Relaxed structures: Ca2CoCuN2

In Ca2CoCuN2, one Co atom in 4 was replaced by Ni or Ir. All runs used one cell of 24 atoms, in which the atoms and the lattice relaxed.

Ca2CoCuN2 (Pmmm), spin-polarized, relaxed in PBE0:
{"group": "Pmmm", "cell": {"a": 3.59, "b": 3.71, "c": 6.881}, "sites": [["Ca", "2q", 0, 0, 0.2476], ["Co", "1h", 0.5, 0.5, 0.5], ["Cu", "1f", 0.5, 0.5, 0], ["N", "1b", 0.5, 0, 0], ["N", "1g", 0, 0.5, 0.5]]}

Ca2CoCuN2 (Pmmm), spin-polarized, relaxed in HSE06:
{"group": "Pmmm", "cell": {"a": 3.59, "b": 3.711, "c": 6.881}, "sites": [["Ca", "2q", 0, 0, 0.2476], ["Co", "1h", 0.5, 0.5, 0.5], ["Cu", "1f", 0.5, 0.5, 0], ["N", "1b", 0.5, 0, 0], ["N", "1g", 0, 0.5, 0.5]]}

Ni substituting for Co in Ca2CoCuN2 (Pmmm), 1 in 4, spin-polarized, relaxed in r2SCAN:
{"group": "Immm", "cell": {"a": 7.063, "b": 7.388, "c": 13.781}, "sites": [["Ca", "16o", 0.2487, 0.2494, 0.1258], ["Co", "2a", 0, 0, 0], ["Co", "2c", 0, 0, 0.5], ["Co", "2d", 0, 0.5, 0], ["Cu", "4i", 0, 0, 0.2514], ["Cu", "4j", 0, 0.5, 0.2507], ["N", "4e", 0.2477, 0, 0], ["N", "4f", 0.2499, 0, 0.5], ["N", "8l", 0, 0.2503, 0.2506], ["Ni", "2b", 0, 0.5, 0.5]]}

Ni substituting for Co in Ca2CoCuN2 (Pmmm), 1 in 4, spin-polarized, relaxed in PBEsol:
{"group": "Immm", "cell": {"a": 6.955, "b": 7.327, "c": 13.723}, "sites": [["Ca", "16o", 0.248, 0.2498, 0.1253], ["Co", "2a", 0, 0, 0], ["Co", "2c", 0, 0, 0.5], ["Co", "2d", 0, 0.5, 0], ["Cu", "4i", 0, 0, 0.252], ["Cu", "4j", 0, 0.5, 0.2509], ["N", "4e", 0.2474, 0, 0], ["N", "4f", 0.2499, 0.5, 0], ["N", "8l", 0, 0.2502, 0.2508], ["Ni", "2b", 0, 0.5, 0.5]]}

Ir substituting for Co in Ca2CoCuN2 (Pmmm), 1 in 4, spin-polarized, relaxed in r2SCAN:
{"group": "Immm", "cell": {"a": 7.153, "b": 7.39, "c": 13.843}, "sites": [["Ca", "16o", 0.2499, 0.2518, 0.3733], ["Co", "2a", 0, 0, 0], ["Co", "2b", 0, 0.5, 0.5], ["Co", "2c", 0, 0, 0.5], ["Cu", "4i", 0, 0, 0.2509], ["Cu", "4j", 0, 0.5, 0.2489], ["Ir", "2d", 0, 0.5, 0], ["N", "4e", 0.2498, 0.5, 0.5], ["N", "4f", 0.2389, 0, 0.5], ["N", "8l", 0, 0.2498, 0.2506]]}

Ir substituting for Co in Ca2CoCuN2 (Pmmm), 1 in 4, spin-polarized, relaxed in PBEsol:
{"group": "Immm", "cell": {"a": 7.066, "b": 7.331, "c": 13.749}, "sites": [["Ca", "16o", 0.249, 0.252, 0.374], ["Co", "2a", 0, 0, 0], ["Co", "2b", 0, 0.5, 0.5], ["Co", "2c", 0, 0, 0.5], ["Cu", "4i", 0, 0, 0.2501], ["Cu", "4j", 0, 0.5, 0.2478], ["Ir", "2d", 0, 0.5, 0], ["N", "4e", 0.2497, 0.5, 0.5], ["N", "4f", 0.2385, 0, 0.5], ["N", "8l", 0, 0.2498, 0.2502]]}

Ir substituting for Co in Ca2CoCuN2 (Pmmm), 1 in 4, spin-polarized, relaxed in PBE0:
{"group": "Immm", "cell": {"a": 7.225, "b": 7.438, "c": 13.823}, "sites": [["Ca", "16o", 0.2489, 0.2475, 0.373], ["Co", "2a", 0, 0, 0], ["Co", "2c", 0, 0, 0.5], ["Co", "2d", 0, 0.5, 0], ["Cu", "4i", 0, 0, 0.248], ["Cu", "4j", 0, 0.5, 0.2506], ["Ir", "2b", 0, 0.5, 0.5], ["N", "4e", 0.2409, 0, 0], ["N", "4f", 0.2498, 0.5, 0], ["N", "8l", 0, 0.2496, 0.2488]]}

Ir substituting for Co in Ca2CoCuN2 (Pmmm), 1 in 4, spin-polarized, relaxed in HSE06:
{"group": "Immm", "cell": {"a": 7.224, "b": 7.44, "c": 13.823}, "sites": [["Ca", "16o", 0.2488, 0.2475, 0.127], ["Co", "2a", 0, 0, 0], ["Co", "2b", 0, 0.5, 0.5], ["Co", "2c", 0, 0, 0.5], ["Cu", "4i", 0, 0, 0.252], ["Cu", "4j", 0, 0.5, 0.2494], ["Ir", "2d", 0, 0.5, 0], ["N", "4e", 0.2498, 0.5, 0.5], ["N", "4f", 0.2409, 0, 0.5], ["N", "8l", 0, 0.2496, 0.2512]]}
